Relaxed surfaces of Ra3H (P6322)

Miller indices refer to the conventional cell with roughly a = 8.0 Å, c = 7.2 Å. A slab's termination, or an adsorbate's site, needn't be the most stable one. Unless it was free, the lattice is the bulk crystal's, which may come from another functional.

A (10-10) slab (4 H and 12 Ra atoms), relaxed in RPBE with the first 5 atoms held:
16
Lattice="7.5222 0 0 0 8.0546 0 0 0 27.5458" pbc="T T F"
Ra 0 2.801 12.61
Ra 3.761 5.254 12.61
H 5.642 4.027 14.935
Ra 3.761 1.4 15.036
Ra 0 6.654 15.036
Ra 7.24 1.855 7.356
Ra 4.043 6.199 7.356
H 5.642 0 8.724
Ra 3.647 1.738 10.052
Ra 0.114 6.317 10.052
H 1.881 4.027 11.013
Ra 7.467 2.611 17.189
Ra 3.817 5.444 17.189
H 1.881 0 17.689
Ra 3.623 1.403 19.589
Ra 0.138 6.651 19.589

A (10-10) slab with N added as an adsorbate (4 H, 1 N and 12 Ra atoms), relaxed in RPBE with the first 11 atoms held:
17
Lattice="7.5222 0 0 0 8.0546 0 0 0 27.5458" pbc="T T F"
Ra 7.24 1.855 6.106
Ra 4.043 6.199 6.106
H 5.642 0 7.474
Ra 3.647 1.738 8.802
Ra 0.114 6.317 8.802
H 1.881 4.027 9.763
Ra 0 2.801 11.36
Ra 3.761 5.254 11.36
H 5.642 4.027 13.685
Ra 3.761 1.4 13.786
Ra 0 6.654 13.786
Ra 3.739 4.954 15.91
Ra 6.95 2.437 15.979
N 4.325 2.424 16.139
H 1.452 7.801 16.485
Ra 3.439 1.307 18.145
Ra 0.01 6.453 18.479

A (10-10) slab with N added as an adsorbate (4 H, 1 N and 12 Ra atoms), relaxed in RPBE with the first 11 atoms held:
17
Lattice="7.5222 0 0 0 8.0546 0 0 0 27.5458" pbc="T T F"
Ra 7.24 1.855 6.106
Ra 4.043 6.199 6.106
H 5.642 0 7.474
Ra 3.647 1.738 8.802
Ra 0.114 6.317 8.802
H 1.881 4.027 9.763
Ra 0 2.801 11.36
Ra 3.761 5.254 11.36
H 5.642 4.027 13.685
Ra 3.761 1.4 13.786
Ra 0 6.654 13.786
Ra 0.008 2.929 15.884
Ra 3.343 5.59 15.895
N 0.719 5.415 15.997
H 2.287 0.61 16.081
Ra 7.521 6.439 18.153
Ra 3.629 1.506 18.333

A (10-10) slab with N added as an adsorbate (4 H, 1 N and 12 Ra atoms), relaxed in RPBE with the first 11 atoms held:
17
Lattice="7.5222 0 0 0 8.0546 0 0 0 27.5458" pbc="T T F"
Ra 7.24 1.855 6.106
Ra 4.043 6.199 6.106
H 5.642 0 7.474
Ra 3.647 1.738 8.802
Ra 0.114 6.317 8.802
H 1.881 4.027 9.763
Ra 0 2.801 11.36
Ra 3.761 5.254 11.36
H 5.642 4.027 13.685
Ra 3.761 1.4 13.786
Ra 0 6.654 13.786
Ra 3.906 5.36 15.866
Ra 7.484 2.576 16.234
H 1.742 0.325 17.027
N 1.271 0.817 17.828
Ra 7.513 6.832 18.749
Ra 3.38 1.769 18.916
